Relaxed surfaces of Cu2SiZnTe4 (I-4)

Miller indices refer to the conventional cell with roughly a = 6.0 Å, c = 11.9 Å. A slab's termination, or an adsorbate's site, needn't be the most stable one. Unless it was free, the lattice is the bulk crystal's, which may come from another functional.

A (101) slab (6 Cu, 3 Si, 12 Te and 3 Zn atoms), relaxed in r2SCAN with the first 10 atoms held:
24
Lattice="5.9856 0 0 -2.9928 6.6467 0 0 0 29.637" pbc="T T F"
Te 1.45 5.925 11.818
Cu 2.993 3.952 12.474
Te 1.518 1.948 13.192
Cu 0 6.601 13.811
Te -1.45 4.597 14.451
Si 0 2.604 15.147
Te 4.467 0.642 15.781
Zn 2.993 5.254 16.483
Te 1.45 3.23 17.163
Cu 2.993 1.256 17.819
Te 1.003 4.535 7.555
Cu 2.991 5.757 8.215
Cu 2.668 3.142 8.79
Te 1.642 0.708 9.08
Si 0.028 5.31 9.787
Te -1.508 3.361 10.469
Zn 0.026 1.281 11.143
Te -1.47 5.886 18.515
Cu 0.073 3.959 19.24
Te 4.592 1.905 19.706
Si 2.999 6.526 20.507
Zn 2.586 2.363 21.253
Te 1.448 4.676 21.262
Te 1.298 0.545 22.499

A (100) slab (8 Cu, 4 Si, 16 Te and 4 Zn atoms), relaxed in r2SCAN:
32
Lattice="5.9856 0 0 0 11.8695 0 0 0 26.2748" pbc="T T F"
Te 1.808 1.541 6.976
Te 4.24 10.3 6.965
Si 3.036 11.815 8.454
Zn 0.24 2.254 8.77
Cu 5.711 9.527 8.759
Cu 3.031 5.895 9.666
Te 4.763 7.517 10.061
Te 1.54 10.504 10.11
Te 4.334 1.396 10.192
Te 1.239 4.373 10.152
Cu 5.982 0.031 11.623
Cu 2.915 3.038 11.58
Zn 3.04 8.917 11.556
Si 5.962 5.956 11.73
Te 1.488 1.509 13.125
Te 4.406 4.461 13.103
Te 1.505 7.444 13.15
Te 4.573 10.396 13.172
Si 3.017 0.022 14.545
Zn 5.938 2.982 14.719
Cu 2.996 5.966 14.652
Cu 0.078 8.972 14.695
Te 4.644 7.331 16.083
Te 1.754 10.307 16.123
Te 4.215 1.582 16.214
Te 1.453 4.57 16.164
Cu 5.947 11.83 16.608
Cu 3.267 3.593 17.516
Zn 2.752 8.189 17.505
Si 5.942 5.88 17.821
Te 4.738 4.365 19.309
Te 1.185 7.476 19.299

A (101) slab (12 Cu, 6 Si, 24 Te and 6 Zn atoms), relaxed in r2SCAN with the first 22 atoms held:
48
Lattice="7.2894 0 0 -2.3744 10.9157 0 0 0 30.2934" pbc="T T F"
Te -0.025 1.703 11.818
Te 2.433 7.161 11.818
Cu 4.832 1.107 12.474
Cu 0 6.564 12.474
Te 3.61 3.274 13.192
Te -1.222 8.732 13.192
Cu 1.187 2.748 13.811
Cu 3.645 8.205 13.811
Te -0.045 4.893 14.451
Te 2.413 10.351 14.451
Si 4.832 4.389 15.147
Si 0 9.847 15.147
Te 1.209 1.121 15.781
Te 3.666 6.579 15.781
Zn 6.019 0.572 16.483
Zn 1.187 6.03 16.483
Te 4.807 2.81 17.163
Te -0.025 8.267 17.163
Cu 2.374 2.213 17.819
Cu 4.832 7.671 17.819
Te 1.153 4.38 18.536
Te 3.61 9.838 18.536
Te 6.095 2.415 7.727
Te 1.378 7.949 7.667
Cu 5.561 0.113 8.663
Cu -0.644 7.258 8.901
Cu 3.925 1.917 8.994
Te 2.335 3.846 8.971
Te 4.873 9.154 9.03
Si 2.446 8.708 9.725
Si -0.002 3.258 9.761
Te 6.103 5.433 10.496
Te 1.251 10.875 10.56
Zn 3.559 4.914 11.024
Zn -1.306 10.36 11.057
Cu 6.039 3.769 19.215
Cu 1.215 9.253 19.181
Te 2.334 0.509 19.745
Te 4.741 5.953 19.729
Si 7.18 0.147 20.445
Si 2.347 5.4 20.519
Te 1.067 7.552 21.119
Zn 3.551 2.144 21.297
Te 6.126 2.273 21.303
Zn -1.564 7.549 21.427
Cu 2.881 8.713 22.202
Te 2.447 4.057 22.589
Te 5.034 9.697 22.654

A (110) slab (6 Cu, 3 Si, 12 Te and 3 Zn atoms), relaxed in r2SCAN with the first 8 atoms held:
24
Lattice="7.2894 0 0 -2.3744 6.8918 0 0 0 24.9067" pbc="T T F"
Zn 3.645 0 11.38
Te 3.679 2.634 11.362
Cu -1.187 3.446 11.38
Te -1.209 6.001 11.397
Te 0.025 2.56 13.448
Si 0 0 13.496
Cu 2.457 3.446 13.496
Te 2.502 6.034 13.544
Te -1.304 6.209 6.797
Te 3.555 2.619 7.192
Zn 5.82 3.896 7.721
Cu 3.175 0.167 7.79
Cu -2.223 6.792 9.1
Te 2.543 6.017 9.247
Te 0.047 2.532 9.327
Si 2.434 3.449 9.268
Te 3.52 2.384 15.643
Zn 5.956 3.319 15.613
Te -1.197 5.993 15.583
Cu 1.378 6.332 15.858
Si 1.994 4.068 16.778
Cu 6.985 0.421 17.16
Te 0.034 2.841 17.839
Te 2.609 6.101 18.107

A (102) slab (10 Cu, 5 Si, 20 Te and 5 Zn atoms), relaxed in r2SCAN with the first 8 atoms held:
40
Lattice="5.9856 0 0 0 16.858 0 0 0 22.7614" pbc="T T F"
Te 1.543 16.843 11.344
Cu 2.993 2.089 11.372
Te 1.518 4.176 11.417
Cu 2.993 6.304 11.372
Te 1.45 8.383 11.375
Zn 2.993 10.518 11.372
Te 1.475 12.671 11.352
Si 2.993 14.733 11.372
Te 1.298 12.63 6.756
Te 1.502 4.158 7.024
Te 1.406 0.063 7.059
Te 1.253 8.445 7.111
Cu 2.491 6.354 7.722
Cu 2.45 10.623 7.735
Zn 2.518 14.578 7.705
Si 2.613 2.073 7.771
Cu 0.248 12.555 9.075
Si 5.949 8.47 9.233
Te 4.527 10.587 9.223
Te 4.531 2.046 9.321
Zn 0.016 4.307 9.25
Te 4.447 6.382 9.264
Te 4.539 14.617 9.315
Cu 5.984 16.743 9.283
Te 4.589 6.326 13.394
Te 4.474 2.046 13.457
Si 5.924 4.123 13.461
Te 4.524 10.5 13.542
Cu 0.02 12.699 13.485
Te 4.431 14.742 13.495
Cu 0.098 8.419 13.571
Zn 0.201 16.804 13.69
Zn 2.558 6.249 14.94
Cu 2.51 1.976 15.045
Si 2.505 10.557 14.998
Cu 2.444 14.714 15.05
Te 1.253 4.137 15.616
Te 1.346 12.561 15.747
Te 1.452 8.453 15.797
Te 1.385 16.788 15.944
